Relaxed structures: Im-3m Li(100) on Pm-3m Sc3InN(110)

9 cells of Li(100) on 4 of Sc3InN(110), with [01-2] along [1-11]; the film is strained by +4.7% and −1.3% in the plane and −2.0% along its normal. The learned potential PET-MAD placed the film on the substrate, for up to three pairs of terminations. DFT then relaxed up to 6 Å on each side of the interface, with the rest of the substrate held and the rest of the film rigid, and the same atoms of each slab alone.

The interface (In16Li63N16Sc48), relaxed in r2SCAN+rVV10:
143
Lattice="4.453 6.2975 0 -13.3591 6.2975 0 0 0 38.4" pbc="T T F"
Sc -2.232 1.7 7.586
Sc -11.138 7.997 7.586
Sc -6.685 7.997 7.586
Sc -2.232 7.997 7.586
Sc -8.909 6.151 8.749
Sc -4.456 6.151 8.749
Sc -0.003 6.151 8.749
Sc -8.909 12.448 8.749
In -4.457 3.009 8.939
In -0.004 3.009 8.939
N -11.138 6.373 8.867
N -6.685 6.373 8.867
N -2.232 6.373 8.867
N 2.221 6.373 8.867
In -8.91 9.306 8.939
In -4.457 9.306 8.939
Sc -6.681 4.596 10.247
Sc -2.228 4.596 10.247
Sc 2.226 4.596 10.247
Sc -6.681 10.894 10.247
Sc -2.227 1.475 10.53
Sc -11.132 7.773 10.53
Sc -6.679 7.773 10.53
Sc -2.226 7.773 10.53
Sc -4.455 3.146 11.996
N -2.23 3.134 11.993
Sc -0.003 3.146 11.996
In -8.908 6.247 11.979
In -4.455 6.247 11.979
In -0.002 6.247 11.979
N -11.136 9.431 11.993
Sc -8.909 9.443 11.996
N -6.683 9.431 11.993
Sc -4.455 9.443 11.996
N -2.23 9.431 11.993
In -8.908 12.544 11.979
Sc -2.227 1.574 13.55
Sc -6.679 4.723 13.55
Sc -2.226 4.723 13.55
Sc 2.227 4.723 13.55
Sc -11.133 7.872 13.55
Sc -6.679 7.872 13.55
Sc -2.226 7.872 13.55
Sc -6.679 11.021 13.55
In -4.462 3.135 15.119
In 0.004 3.13 15.115
N -11.13 6.282 15.129
Sc -8.905 6.296 15.134
N -6.685 6.291 15.132
Sc -4.463 6.3 15.126
N -2.231 6.291 15.111
Sc -0.001 6.298 15.11
N 2.228 6.283 15.112
In -8.901 9.429 15.137
In -4.461 9.431 15.139
Sc -8.902 12.59 15.127
Sc -2.229 4.698 16.632
Sc -2.229 1.531 16.72
Sc -6.694 4.705 16.681
Sc 2.226 4.697 16.653
Sc -11.122 7.825 16.744
Sc -2.237 7.832 16.732
Sc -6.673 10.998 16.686
Sc -6.69 7.828 16.777
Sc -0.005 3.079 18.245
N -2.226 3.172 18.216
In 0.004 6.263 18.212
Sc -4.45 3.099 18.263
N -6.679 3.17 18.251
N 2.22 3.165 18.251
In -8.906 6.258 18.323
In -4.47 6.251 18.255
Sc -8.911 9.414 18.309
Sc -4.459 9.379 18.322
N -6.688 9.478 18.305
In -8.919 12.548 18.256
Li -2.232 1.651 19.607
Li -11.14 7.93 19.637
Li -2.151 7.942 19.587
Sc -2.193 4.74 19.665
Sc 2.164 4.682 19.737
Sc -6.688 4.652 19.797
Li -6.711 7.942 19.752
Sc -6.685 11.024 19.784
Li -4.217 6.824 21.008
Li -0.17 0.114 21.081
Li -0.022 6.668 21.052
Li -8.871 6.553 21.434
Li -0.211 3.253 21.451
Li -4.191 3.5 21.489
Li -4.658 9.581 21.792
Li -8.962 9.777 21.8
Li -11.623 7.789 22.464
Li -1.925 8.607 22.456
Li -2.327 1.667 22.6
Li 1.624 4.846 22.842
Li -2.093 5.327 22.789
Li -5.804 5.671 22.771
Li -6.974 8.213 23.644
Li -6.519 11.46 23.587
Li 3.811 6.021 24.008
Li -7.762 4.551 24.104
Li -0.084 6.842 24.204
Li -3.718 7.402 24.189
Li -0.475 3.187 24.29
Li -4.049 3.836 24.277
Li -10.282 8.931 24.377
Li -2.524 1.833 25.837
Li 1.434 4.632 25.837
Li -2.029 5.332 25.837
Li -5.492 6.031 25.837
Li -8.956 6.731 25.837
Li -12.419 7.431 25.837
Li -1.534 8.83 25.837
Li -4.998 9.53 25.837
Li -8.461 10.23 25.837
Li -0.545 3.235 27.489
Li -4.009 3.935 27.489
Li -7.472 4.635 27.489
Li -10.935 5.334 27.489
Li 3.413 6.034 27.489
Li -0.05 6.734 27.489
Li -3.514 7.433 27.489
Li -6.977 8.133 27.489
Li -10.441 8.833 27.489
Li -2.522 1.843 29.119
Li 1.436 4.641 29.119
Li -2.027 5.341 29.119
Li -5.49 6.041 29.119
Li -8.954 6.741 29.119
Li -12.417 7.44 29.119
Li -1.532 8.84 29.119
Li -4.996 9.54 29.119
Li -8.459 10.239 29.119
Li -0.543 3.243 30.93
Li -4.006 3.943 30.93
Li -7.47 4.643 30.93
Li -10.933 5.343 30.93
Li 3.416 6.042 30.93
Li -0.048 6.742 30.93
Li -3.511 7.442 30.93
Li -6.975 8.141 30.93
Li -10.438 8.841 30.93

The strained slab of Im-3m Li(100) alone (Li63), relaxed in r2SCAN+rVV10:
63
Lattice="4.453 6.2975 0 -13.3591 6.2975 0 0 0 24" pbc="T T F"
Li -0.559 3.248 6.906
Li -4.022 3.947 6.906
Li -7.486 4.647 6.906
Li -10.949 5.347 6.906
Li 3.4 6.046 6.906
Li -0.064 6.746 6.906
Li -3.527 7.446 6.906
Li -6.991 8.146 6.906
Li -10.454 8.845 6.906
Li -2.538 1.847 8.717
Li 1.42 4.646 8.717
Li -2.043 5.345 8.717
Li -5.507 6.045 8.717
Li -8.97 6.745 8.717
Li -12.434 7.444 8.717
Li -1.548 8.844 8.717
Li -5.012 9.544 8.717
Li -8.475 10.243 8.717
Li -0.56 3.24 10.347
Li -4.023 3.94 10.347
Li -7.487 4.639 10.347
Li -10.95 5.339 10.347
Li 3.399 6.039 10.347
Li -0.065 6.739 10.347
Li -3.528 7.438 10.347
Li -6.992 8.138 10.347
Li -10.455 8.838 10.347
Li -2.539 1.837 12.001
Li 1.419 4.636 12.001
Li -2.044 5.336 12.001
Li -5.508 6.036 12.001
Li -8.971 6.736 12.001
Li -12.435 7.435 12.001
Li -1.55 8.835 12.001
Li -5.013 9.534 12.001
Li -8.476 10.234 12.001
Li -0.56 3.239 13.653
Li -4.024 3.939 13.653
Li -7.487 4.639 13.653
Li -10.951 5.339 13.653
Li 3.398 6.038 13.653
Li -0.066 6.738 13.653
Li -3.529 7.438 13.653
Li -6.993 8.137 13.653
Li -10.456 8.837 13.653
Li -2.537 1.847 15.283
Li 1.421 4.646 15.283
Li -2.042 5.346 15.283
Li -5.506 6.045 15.283
Li -8.969 6.745 15.283
Li -12.433 7.445 15.283
Li -1.547 8.844 15.283
Li -5.011 9.544 15.283
Li -8.474 10.244 15.283
Li -0.558 3.248 17.094
Li -4.021 3.947 17.094
Li -7.485 4.647 17.094
Li -10.948 5.347 17.094
Li 3.4 6.047 17.094
Li -0.063 6.746 17.094
Li -3.527 7.446 17.094
Li -6.99 8.146 17.094
Li -10.454 8.845 17.094
